Relaxed structures: amorphous SiO2/HfO2 with an oxide layer of 50% P and 50% Sr

Each slab has the added oxide between SiO2 below and HfO2 above. Learned potentials melted, quenched and relaxed it. DFT then relaxed only its middle, for up to 12 steps.

A slab (Hf24O110P4Si24Sr4), relaxed in r2SCAN:
166
Lattice="10.5 0 0 0 10.5 0 0 0 30" pbc="T T F"
O 2.688 8.373 5.321
O 8.114 7.74 5.418
O 5.634 8.903 5.361
O 0.233 7.231 5.643
O 8.917 5.226 5.653
O 9.83 2.774 5.866
O 2.514 5.866 5.991
Si 4.132 8.754 6.023
O 1.936 1.716 6.141
O 7.098 3.295 6.07
Si 9.237 6.753 6.081
Si 1.753 7.309 6.168
Si 7.04 8.724 6.165
O 4.581 2.198 6.331
O 4.945 4.82 6.312
Si 8.638 3.799 6.367
O 7.721 10.191 6.384
O 3.812 10.216 6.631
O 10.269 0.332 6.737
Si 0.407 1.832 6.693
Si 5.612 3.394 6.735
Si 3.354 1.25 6.842
Si 3.883 5.871 6.886
O 4.424 7.41 6.911
Si 8.854 0.055 7.497
O 9.16 6.843 7.704
O 6.888 8.104 7.687
O 1.863 7.658 7.788
O 8.757 3.938 7.994
O 0.353 2.418 8.231
O 8.46 1.379 8.347
O 5.71 3.415 8.339
O 3.043 1.366 8.411
O 3.432 5.638 8.441
O 9.001 9.326 8.541
Si 8.254 7.881 8.559
Si 9.342 2.672 8.825
Si 2.546 6.866 9.066
Si 4.899 4.191 9.47
O 3.587 7.797 9.839
O 7.71 7.194 9.935
Si 3.474 1.616 9.953
O 1.37 6.322 9.97
O 3.824 3.266 10.13
O 5.807 5.295 10.053
O 4.825 0.757 10.155
O 9.497 3.176 10.346
Si 6.684 6.41 10.933
O 2.457 1.247 11.072
O 6.652 9.785 11.124
Si 3.96 7.756 11.444
Si 5.175 10.429 11.512
Si 1.318 6.234 11.615
O 5.473 7.221 11.585
O 8.999 9.161 11.678
Si 10.316 3.436 11.782
O 0.932 4.661 11.785
O 4.068 9.307 11.884
O 0.946 9.872 11.889
O 7.494 5.623 12.043
O 2.839 6.743 12.072
O 0.374 2.015 12.185
O 0.263 7.291 12.185
P 7.72 9.736 12.304
Si 1.513 0.842 12.394
O 7.964 0.774 12.588
Si 10.408 8.857 12.615
O 5.362 0.983 12.71
O 6.782 3.179 12.704
O 9.267 3.934 12.887
Si 7.759 4.42 13.11
Si 6.727 1.661 13.264
O 7.153 8.995 13.439
O 2.082 0.834 13.835
O 10.094 9.088 14.125
O 7.658 4.865 14.644
O 6.803 1.576 14.839
O 6.142 6.793 15.182
O 5.306 4.393 15.488
Sr 8.18 8.086 15.496
P 6.402 5.398 15.648
O 9.127 1.934 15.833
Sr 0.773 0.287 15.894
P 7.785 1.267 16.104
O 7.893 10.28 16.244
O 10.036 6.743 16.256
Sr 9.575 4.172 16.849
Sr 4.27 2.805 16.921
O 7.168 5.35 16.989
O 1.357 8.436 16.989
O 1.955 1.986 17.085
O 1.657 5.801 17.1
P 0.735 7.032 17.135
O 6.973 1.984 17.173
O 0.327 7.043 18.673
O 0.496 0.171 18.77
O 0.49 3.754 18.839
O 3.017 0.139 18.94
O 3.068 3.745 18.925
O 5.743 3.664 18.889
O 5.727 7.281 18.916
O 8.201 7.282 18.943
O 5.751 0.193 18.958
Hf 1.699 1.921 19.039
O 8.305 3.753 18.956
O 8.23 0.18 19.07
O 2.866 7.215 19.107
Hf 6.908 5.495 19.194
Hf 1.776 9.026 19.212
Hf 6.972 1.929 19.317
Hf 1.787 5.37 19.274
Hf 6.902 8.984 19.408
Hf 9.666 0.2 20.436
Hf 4.344 0.23 20.486
Hf 4.386 3.687 20.495
Hf 9.644 3.705 20.474
Hf 4.353 7.216 20.476
Hf 9.536 7.182 20.466
O 0.229 1.948 20.583
O 0.256 8.875 20.556
O 0.268 5.501 20.67
O 5.496 5.464 20.658
O 2.983 1.957 20.849
O 5.522 1.957 20.757
O 5.494 8.962 20.821
O 8.243 1.999 20.931
O 2.997 5.405 20.937
O 8.195 5.492 20.879
O 2.967 9.008 20.924
O 8.228 8.919 20.962
O 4.126 0.206 22.6
O 9.376 0.207 22.599
O 4.121 3.715 22.597
O 9.373 3.708 22.6
O 4.128 7.208 22.597
O 9.376 7.21 22.597
O 1.6 0.209 22.795
O 6.85 0.208 22.791
O 1.597 3.708 22.795
O 6.847 3.709 22.794
O 1.603 7.211 22.789
O 6.852 7.21 22.796
Hf 2.713 1.959 23.084
Hf 7.964 1.959 23.083
Hf 2.715 5.46 23.081
Hf 7.963 5.459 23.083
Hf 2.719 8.96 23.083
Hf 7.968 8.959 23.084
Hf 0.131 0.207 24.183
Hf 5.384 0.207 24.181
Hf 0.127 3.708 24.183
Hf 5.376 3.709 24.181
Hf 0.133 7.209 24.179
Hf 5.381 7.209 24.183
O 1.276 1.958 24.61
O 4.087 1.965 24.552
O 6.527 1.957 24.606
O 9.336 1.96 24.556
O 1.277 5.459 24.604
O 4.084 5.462 24.558
O 6.526 5.458 24.608
O 9.336 5.462 24.554
O 1.283 8.957 24.606
O 4.092 8.958 24.557
O 6.533 8.96 24.609
O 9.342 8.96 24.557

A slab (Hf24O110P4Si24Sr4), relaxed in r2SCAN:
166
Lattice="10.5 0 0 0 10.5 0 0 0 30" pbc="T T F"
O 8.064 9.692 5.279
O 6.904 7.275 5.52
O 8.141 2.042 5.72
O 1.685 6.778 5.79
O 9.667 7.594 5.794
O 1.143 9.414 5.784
O 4.306 6.373 5.916
Si 8.178 8.204 5.984
O 1.596 1.596 6.098
O 2.412 4.269 6.158
Si 8.206 0.493 6.274
Si 0.683 7.931 6.318
Si 2.838 5.842 6.443
O 10.346 3.455 6.472
Si 5.647 7.048 6.572
Si 0.858 0.258 6.665
Si 1.409 3.101 6.731
O 9.749 0.4 6.788
Si 8.802 3.103 6.797
O 8.108 4.556 6.971
O 5.395 8.51 7.301
O 6.993 0.261 7.368
O 7.948 8.412 7.604
O 6.148 6.028 7.72
O 0.767 7.976 7.948
O 2.857 6.079 8.037
Si 6.639 9.309 8.037
O 8.52 2.298 8.193
O 1.36 10.481 8.188
O 1.627 2.932 8.318
Si 7.375 5.182 8.289
Si 0.899 9.18 9.039
O 6.852 3.969 9.223
O 8.033 6.222 9.384
Si 7.742 2.665 9.538
Si 2.687 5.556 9.564
O 6.377 9.488 9.575
Si 1.949 3.376 9.847
O 3.469 4.101 9.847
O 1.221 4.866 9.908
O 6.69 1.548 10.048
O 2.203 8.874 9.979
O 10.151 9.415 9.985
O 8.904 3.151 10.529
Si 6.758 0.084 10.692
O 3.104 6.582 10.706
Si 7.694 6.677 10.93
O 1.836 2.354 11.092
O 6.308 7.464 11.298
Si 2.731 8.062 11.279
O 8.242 10.366 11.269
O 8.869 7.679 11.406
Si 9.366 9.205 11.376
O 7.62 5.282 11.76
Si 8.406 3.827 11.938
O 4.054 8.51 12.046
O 5.849 10.216 11.951
O 1.561 8.122 12.385
Si 5.635 8.58 12.367
O 7.295 2.859 12.507
Sr 5.268 4.082 12.502
O 1.837 0.24 12.729
Si 2.023 1.839 12.668
O 9.757 4.093 12.71
O 10.023 9.617 12.783
O 3.54 2.224 13.188
Si 1.073 9.392 13.301
O 1.057 2.595 13.692
O 6.226 8.436 13.811
Sr 7.604 0.84 13.913
Si 10.243 3.465 14.128
O 4.772 5.307 14.485
O 5.733 2.346 14.612
Si 4.184 2.114 14.747
O 1.13 9.127 14.839
O 9.154 2.591 14.869
O 0.181 4.867 14.871
O 3.734 0.598 15.26
O 3.549 3.372 15.607
O 8.31 5.524 15.594
P 4.058 4.897 15.785
P 9.806 5.668 15.901
O 10.221 7.127 15.883
Sr 6.432 7.184 15.85
O 7.317 0.714 16.299
O 2.981 5.761 16.302
Sr 7.352 3.266 16.492
O 9.331 9.773 16.631
P 3.537 0.018 16.727
Hf 0.565 8.778 16.785
O 5.244 4.868 16.862
O 2.095 10.154 16.94
O 4.397 9.286 17.029
O 10.142 4.969 17.204
P 7.944 10.174 17.208
O 7.106 8.947 17.445
O 3.902 1.236 17.578
O 1.091 7.599 18.333
O 8.225 0.409 18.571
O 6.129 6.908 18.744
O 6.04 3.31 18.833
O 8.619 3.378 18.817
O 0.456 0.107 18.875
O 8.874 6.713 18.924
O 0.654 3.215 18.97
Hf 4.95 5.205 18.98
Hf 4.875 8.569 19.059
O 5.586 0.005 19.23
Hf 9.832 5.046 19.186
Hf 9.818 1.683 19.295
Hf 4.674 1.855 19.341
O 3.56 3.796 19.447
O 3.685 6.693 19.461
O 3.07 9.091 19.821
Hf 1.84 7.259 20.077
O 3.014 1.51 20.401
Hf 1.926 3.312 20.438
Hf 7.538 6.992 20.365
Hf 1.676 10.396 20.42
Hf 7.318 3.418 20.488
Hf 7.232 10.383 20.491
O 0.975 5.327 20.551
O 8.335 8.799 20.575
O 8.414 1.625 20.754
O 5.918 5.125 20.786
O 8.523 5.067 20.8
O 5.831 8.586 20.861
O 0.559 1.696 20.967
O 5.875 1.823 20.983
O 0.732 8.692 20.977
O 7.063 3.449 22.576
O 1.807 3.453 22.567
O 1.812 6.948 22.567
O 7.062 6.942 22.572
O 1.807 10.446 22.567
O 7.057 10.452 22.574
O 4.533 3.448 22.761
O 9.783 3.453 22.772
O 4.535 6.949 22.769
O 9.784 6.952 22.764
O 9.777 10.449 22.759
O 4.531 10.451 22.769
Hf 0.393 1.699 23.047
Hf 0.397 8.702 23.049
Hf 5.648 1.701 23.058
Hf 0.398 5.203 23.053
Hf 5.649 5.198 23.055
Hf 5.645 8.7 23.055
Hf 3.059 3.448 24.151
Hf 8.311 3.45 24.162
Hf 3.059 6.948 24.155
Hf 8.313 6.949 24.157
Hf 3.056 10.448 24.154
Hf 8.311 10.448 24.156
O 1.76 1.699 24.52
O 7.013 1.703 24.535
O 1.762 5.204 24.53
O 7.014 5.199 24.533
O 1.764 8.701 24.524
O 7.016 8.698 24.526
O 4.202 1.703 24.579
O 9.455 1.694 24.575
O 4.204 5.194 24.574
O 9.457 5.204 24.58
O 4.205 8.698 24.58
O 9.458 8.701 24.577

A slab (Hf24O110P4Si24Sr4), relaxed in r2SCAN:
166
Lattice="10.5 0 0 0 10.5 0 0 0 30" pbc="T T F"
O 3.106 8.949 5.314
O 0.48 10.253 5.343
O 5.95 8.423 5.465
O 4.925 0.256 5.795
O 8.492 9.428 5.902
O 8.967 1.576 6.044
Si 4.584 9.181 5.992
Si 1.683 9.349 6.037
O 7.892 6.78 6.14
Si 9.61 0.079 6.222
Si 7.364 8.308 6.31
O 0.907 7.991 6.431
O 6.48 2.259 6.558
O 8.209 4.13 6.734
O 10.202 5.732 6.853
Si 5.309 1.259 6.999
Si 8.014 2.541 6.966
Si 8.597 5.654 7.084
O 2.145 10.183 7.349
O 3.987 2.076 7.367
Si 0.682 6.831 7.509
O 4.511 8.769 7.586
O 10.131 0.107 7.779
O 2.105 6.207 7.881
O 7.072 8.589 7.893
Si 1.116 0.447 8.342
O 5.833 0.377 8.262
O 1.533 2.036 8.327
O 8.243 2.182 8.538
Si 5.747 9.278 8.532
Si 3.064 2.583 8.566
O 3.358 4.165 8.633
O 8.265 6.064 8.634
O 0.012 7.313 8.914
Si 2.675 5.5 9.2
Si 9.064 7.197 9.569
O 8.846 8.82 9.805
O 0.811 10.31 9.845
O 3.265 1.871 10.044
O 3.959 6.195 9.979
Si 7.957 2.035 10.103
O 5.738 8.967 10.084
O 1.521 5.278 10.308
O 6.487 1.496 10.532
Si 9.808 9.996 10.482
O 9.034 0.923 10.604
O 8.003 3.543 10.738
O 9.146 6.461 10.992
Si 4.545 6.075 11.518
Si 2.977 2.051 11.646
O 5.819 5.006 11.685
Si 5.901 8.883 11.699
O 1.999 3.311 11.922
Si 1.802 4.904 11.875
Si 5.857 1.486 12.041
Si 7.137 4.051 12.045
O 5.015 7.549 12.012
O 9.95 9.421 12.006
O 4.463 2.264 12.205
O 7.405 8.53 12.207
O 5.576 10.378 12.278
O 3.2 5.599 12.351
Si 9.423 5.943 12.477
O 2.348 0.88 12.583
O 0.441 5.345 12.684
O 6.797 2.629 12.806
O 8.226 4.933 12.899
Si 8.827 8.735 12.945
O 9.386 7.268 13.445
Si 2.34 0.898 14.223
O 8.634 9.661 14.252
O 3.088 2.291 14.748
O 4.704 8.076 14.726
O 6.401 0.331 14.782
O 0.884 0.674 14.822
O 3.386 10.253 14.8
O 2.182 8.032 14.915
O 4.504 4.388 15.272
P 3.466 8.699 15.295
P 7.552 10.076 15.354
P 3.253 3.64 15.639
O 1.982 4.433 15.608
Sr 0.563 6.534 15.6
O 8.441 6.077 16.055
Sr 5.822 6.46 16.108
O 8.4 0.564 16.211
O 7.195 8.848 16.163
Hf 10.37 0.408 16.523
Sr 4.897 0.835 16.608
O 3.666 8.877 16.832
O 7.766 3.771 16.945
O 0.28 9.018 16.906
O 3.535 2.958 17.052
P 8.658 5.002 17.082
O 10.169 4.698 17.21
O 0.829 1.9 17.377
O 8.248 5.495 18.524
O 5.44 7.383 18.506
O 9.568 0.037 18.648
O 5.737 2.218 18.609
Hf 0.548 3.346 18.587
Sr 7.569 8.774 18.613
O 5.598 4.792 18.739
O 5.428 10.09 18.696
O 2.25 4.506 18.842
O 2.301 10.143 18.767
Hf 0.557 8.968 18.89
Hf 4.079 3.525 18.958
O 1.994 7.484 18.997
Hf 3.923 8.673 18.983
O 9.18 2.839 19.108
Hf 7.265 3.497 19.061
O 9.726 7.628 19.39
O 3.81 2 20.219
O 0.75 2.102 20.227
Hf 5.728 0.788 20.266
Hf 9.184 1.077 20.322
Hf 2.271 5.958 20.301
Hf 5.652 6.242 20.253
Hf 2.228 0.757 20.404
Hf 8.948 6.155 20.397
O 7.351 2.068 20.522
O 0.36 5.141 20.646
O 3.928 7.28 20.555
O 7.316 7.282 20.563
O 3.947 4.735 20.745
O 7.494 10.15 20.705
O 7.377 4.714 20.767
O 0.476 9.992 20.788
O 3.958 9.963 20.798
O 2.175 0.681 22.43
O 5.676 0.681 22.434
O 9.176 0.682 22.433
O 2.177 5.933 22.439
O 5.676 5.929 22.436
O 9.179 5.933 22.436
O 2.179 3.406 22.628
O 5.678 3.402 22.63
O 9.179 3.406 22.633
O 2.179 8.654 22.631
O 5.679 8.652 22.628
O 9.178 8.654 22.63
Hf 0.429 4.521 22.921
Hf 3.929 4.519 22.919
Hf 7.429 4.518 22.918
Hf 0.427 9.769 22.915
Hf 3.93 9.767 22.913
Hf 7.429 9.769 22.917
Hf 2.178 1.931 24.016
Hf 5.678 1.93 24.02
Hf 9.178 1.931 24.019
Hf 2.177 7.183 24.024
Hf 5.678 7.181 24.02
Hf 9.178 7.182 24.021
O 0.428 0.636 24.386
O 3.928 0.635 24.384
O 7.429 0.635 24.391
O 0.431 3.076 24.443
O 3.928 3.077 24.444
O 7.427 3.076 24.445
O 0.427 5.887 24.395
O 3.93 5.886 24.392
O 7.428 5.886 24.39
O 0.427 8.329 24.443
O 3.929 8.328 24.444
O 7.426 8.327 24.444

A slab (Hf24O110P4Si24Sr4), relaxed in r2SCAN:
166
Lattice="10.5 0 0 0 10.5 0 0 0 30" pbc="T T F"
O 5.563 3.87 5.369
O 8.309 4.967 5.383
O 2.836 3.386 5.603
O 0.028 6.51 5.643
O 0.514 9.245 5.758
O 0.252 3.848 5.867
O 1.137 1.319 6.061
Si 7.028 4.199 6.071
Si 9.777 5.136 6.105
Si 4.324 3.213 6.245
O 6.629 0.207 6.263
O 9.182 0.542 6.282
O 7.637 2.713 6.279
Si 1.472 2.885 6.34
O 4.456 1.588 6.374
O 4.326 9.26 6.422
Si 0.607 7.782 6.473
Si 0.201 0.11 6.594
Si 5.103 0.162 6.815
Si 7.81 1.194 6.779
O 2.194 7.564 6.791
O 6.644 5.121 7.366
Si 3.623 8.075 7.362
O 4.559 6.758 7.575
O 4.365 4.037 7.668
O 9.522 5.233 7.692
O 10.154 7.907 7.796
O 1.792 2.909 7.931
Si 5.218 5.362 8.134
O 0.399 10.289 8.215
O 5.194 0.178 8.423
O 7.838 1.337 8.381
O 3.38 8.829 8.787
Si 10.381 8.952 9.028
Si 9.343 4.777 9.241
O 8.841 9.384 9.297
Si 1.016 2.791 9.391
Si 4.678 9.645 9.522
O 10.195 1.809 9.559
Si 8.588 1.893 9.665
O 8.33 3.528 9.705
O 0.335 4.27 9.7
O 5.446 5.642 9.722
O 8.727 6.135 9.906
O 6.248 9.182 9.908
O 2.095 2.121 10.365
O 0.549 8.401 10.38
Si 7.719 9.649 10.395
O 7.929 0.795 10.811
O 4.099 10.102 10.966
O 4.654 2.667 11.133
Si 5.433 6.192 11.252
Si 8.402 6.87 11.31
O 2.005 6.531 11.422
O 4.862 7.706 11.438
Si 3.134 2.642 11.524
O 8.124 8.489 11.504
Si 0.729 7.449 11.71
O 2.338 3.997 11.94
O 6.989 6.227 11.864
O 9.821 6.677 12.097
O 4.421 5.392 12.179
Si 4.572 9.117 12.191
Si 2.788 5.452 12.439
Sr 5.902 1.679 12.803
O 3.089 1.705 12.907
O 0.901 8.418 13.027
O 5.793 9.66 13.04
O 3.315 8.898 13.213
O 7.172 3.7 13.841
O 2.391 5.859 13.883
O 1.55 0.008 14.04
P 1.973 9.037 13.973
Si 2.134 1.549 14.226
O 0.928 2.516 14.422
Sr 6.717 7.714 14.394
O 5.699 5.567 14.87
Sr 9.271 3.023 14.97
O 5.124 3.065 14.973
P 6.273 4.195 14.965
O 8.014 0.95 15.35
O 2.057 8.451 15.329
O 8.418 6.279 15.413
O 3.195 1.488 15.508
Sr 1.885 6.125 16.034
Si 4.017 2.721 16.148
O 6.991 3.939 16.326
O 7.189 9.261 16.367
O 3.14 4.023 16.482
P 8.195 10.457 16.453
O 10.016 4.743 16.637
O 9.655 10 16.608
P 9.164 6.054 16.679
O 10.126 7.177 17.028
O 4.697 2.481 17.654
O 7.8 0.505 17.893
O 8.238 5.798 17.973
O 1.804 7.836 18.108
O 4.985 7.876 18.133
O 1.456 2.66 18.239
Hf 0.009 8.977 18.214
O 1.635 10.333 18.243
O 4.922 10.398 18.244
O 8.629 3.012 18.311
Hf 6.804 4.046 18.379
O 5.01 5.041 18.353
O 1.581 5.184 18.368
Hf 6.61 9.162 18.516
Hf 3.217 3.916 18.551
O 8.513 8.491 18.619
Hf 3.317 9.119 18.622
Hf 10.423 3.886 18.657
Hf 1.466 1.238 19.689
Hf 4.968 1.287 19.675
Hf 8.489 1.414 19.698
O 6.587 2.513 19.691
Hf 5.033 6.535 19.74
Hf 1.605 6.61 19.782
Hf 8.524 6.848 19.833
O 3.308 2.425 19.934
O 10.431 7.742 19.93
O 10.111 10.472 19.859
O 10.271 2.444 20.113
O 6.915 5.231 20.114
O 10.159 5.235 20.149
O 3.337 7.738 20.109
O 6.666 7.747 20.05
O 3.287 5.2 20.228
O 3.254 10.419 20.216
O 6.77 10.482 20.168
O 1.503 1.087 21.838
O 5.008 1.085 21.838
O 8.507 1.089 21.839
O 1.512 6.338 21.852
O 5.011 6.337 21.852
O 8.514 6.342 21.858
O 1.507 3.811 22.043
O 5.01 3.81 22.04
O 8.51 3.814 22.047
O 1.512 9.058 22.035
O 5.01 9.056 22.036
O 8.511 9.06 22.044
Hf 3.26 4.926 22.332
Hf 6.76 4.928 22.337
Hf 10.26 4.928 22.339
Hf 3.261 10.174 22.318
Hf 6.759 10.174 22.322
Hf 10.262 10.176 22.32
Hf 1.507 2.336 23.426
Hf 5.008 2.336 23.425
Hf 8.507 2.336 23.428
Hf 1.513 7.591 23.433
Hf 5.011 7.59 23.434
Hf 8.513 7.593 23.44
O 3.258 1.043 23.79
O 6.757 1.041 23.795
O 10.255 1.041 23.795
O 3.263 6.294 23.807
O 6.761 6.295 23.812
O 10.268 6.295 23.815
O 3.258 3.483 23.856
O 6.757 3.483 23.859
O 10.258 3.482 23.861
O 3.261 8.739 23.854
O 6.759 8.738 23.856
O 10.265 8.739 23.854

A slab (Hf24O110P4Si24Sr4), relaxed in r2SCAN:
166
Lattice="10.5 0 0 0 10.5 0 0 0 30" pbc="T T F"
O 8.124 0.929 5.325
O 9.106 3.44 5.526
O 7.974 6.078 5.469
O 7.489 8.835 5.542
O 5.513 0.102 5.638
O 0.269 1.223 5.597
Si 9.298 1.867 5.963
Si 7.098 10.354 5.987
O 2.879 0.58 6.137
O 4.642 2.486 6.23
Si 8.251 4.642 6.248
Si 7.268 7.373 6.223
O 5.643 7.14 6.262
O 6.774 4.021 6.447
O 1.047 9.253 6.402
Si 1.318 0.357 6.518
Si 4.408 0.924 6.522
O 4.247 4.987 6.484
O 2.831 7.26 6.581
Si 5.257 3.793 6.916
Si 4.265 6.544 6.904
Si 1.547 7.996 7.308
O 7.22 0.104 7.599
O 9.171 1.807 7.583
O 9.016 5.047 7.637
O 0.276 7.023 7.591
O 8.074 7.434 7.656
O 4.71 0.629 8.112
O 1.049 0.831 8.055
Si 9.333 6.546 8.211
O 5.75 8.758 8.415
O 5.366 3.629 8.529
O 4.401 6.579 8.527
Si 10.263 1.562 8.736
O 2.059 8.61 8.716
Si 6.03 10.327 8.652
O 2.837 3.448 9.089
O 0.192 3.052 9.254
Si 5.307 7.597 9.46
Si 4.325 3.426 9.717
O 9.204 6.602 9.826
O 9.65 0.673 9.92
O 6.405 0.267 10.143
Si 1.543 3.281 10.104
Si 2.561 8.329 10.228
O 6.657 7.167 10.261
O 4.163 8.158 10.46
O 4.331 2.02 10.554
O 4.695 4.542 10.819
O 1.62 1.876 10.933
O 1.814 7.074 10.881
Si 8.197 7.356 10.904
O 2.199 9.721 10.932
O 8.861 8.894 10.953
O 1.513 4.498 11.139
Si 9.351 10.393 11.295
Si 1.704 0.489 11.733
Si 6.553 0.067 11.76
Si 1.788 5.878 12.005
O 8.093 0.63 12.054
Si 4.19 1.783 12.135
O 0.198 0.048 12.241
O 6.157 9.164 12.259
Si 4.5 4.674 12.443
O 8.193 6.805 12.4
O 5.663 1.229 12.564
O 3.326 5.765 12.634
O 3.005 0.808 12.726
Sr 7.642 3.218 12.94
O 4.028 3.166 12.955
O 0.75 6.145 13.142
O 5.87 5.011 13.153
Sr 6.033 7.375 13.591
O 9.77 2.573 13.807
Sr 9.741 7.41 14.252
O 2.086 2.87 14.919
O 7.733 8.828 14.856
O 6.778 2.443 14.994
O 1.011 0.281 15.359
Sr 4.495 1.62 15.379
Hf 0.129 2.213 15.352
O 2.959 5.194 15.802
O 5.697 10.027 15.818
P 2.219 3.955 16.032
P 7.136 9.609 16.008
O 8.005 0.438 16.274
Si 7.531 2.05 16.334
O 0.652 4.108 16.333
O 10.217 9.049 16.53
O 8.959 2.859 16.605
O 9.211 6.314 16.688
P 0.966 9.963 16.662
O 2.173 9.03 16.918
O 2.813 3.065 17.203
O 7.294 8.673 17.273
O 6.465 2.318 17.528
Hf 9.636 4.668 17.74
O 0.93 0.52 17.79
Hf 9.31 7.893 18.008
O 7.784 4.632 18.799
O 4.398 7.433 18.811
O 4.221 9.904 18.801
O 4.41 4.574 18.948
O 10.178 6.314 18.945
Hf 2.685 8.529 18.894
O 0.811 4.081 18.989
O 0.414 8.872 19.116
O 7.476 10.303 19.126
O 9.479 1.427 19.162
Hf 2.753 3.271 19.225
Hf 6.181 3.283 19.243
Hf 6.081 8.675 19.34
O 7.953 7.62 19.49
O 4.538 2.194 19.712
Hf 0.549 0.241 19.905
P 8.286 0.799 19.923
O 2.108 1.573 20.069
O 2.296 6.872 20.069
O 7.371 1.967 20.323
Hf 4.233 6 20.344
Hf 0.755 5.53 20.447
Hf 4.007 0.461 20.483
Hf 7.643 5.875 20.503
O 5.918 7.093 20.693
O 2.386 9.645 20.701
O 2.532 4.485 20.911
O 6.034 4.58 20.909
O 5.635 9.789 20.942
O 9.206 10.401 20.892
O 9.382 4.904 21.016
O 0.622 0.559 22.593
O 4.122 0.566 22.589
O 7.622 0.566 22.591
O 0.626 5.809 22.596
O 4.122 5.817 22.594
O 7.621 5.818 22.597
O 0.624 3.283 22.787
O 4.123 3.291 22.79
O 7.626 3.292 22.785
O 0.622 8.533 22.778
O 4.123 8.539 22.792
O 7.622 8.54 22.79
Hf 2.373 4.404 23.079
Hf 5.874 4.408 23.075
Hf 9.376 4.406 23.078
Hf 2.371 9.653 23.071
Hf 5.872 9.656 23.077
Hf 9.373 9.655 23.072
Hf 0.622 1.815 24.178
Hf 4.121 1.818 24.175
Hf 7.623 1.822 24.174
Hf 0.623 7.07 24.176
Hf 4.122 7.068 24.18
Hf 7.622 7.071 24.181
O 2.371 0.523 24.543
O 5.87 0.528 24.546
O 9.371 0.525 24.545
O 5.871 5.777 24.549
O 9.373 5.777 24.549
O 2.37 2.965 24.607
O 5.875 2.968 24.599
O 9.373 2.967 24.604
O 2.375 5.775 24.551
O 2.367 8.217 24.602
O 5.873 8.219 24.608
O 9.376 8.22 24.601
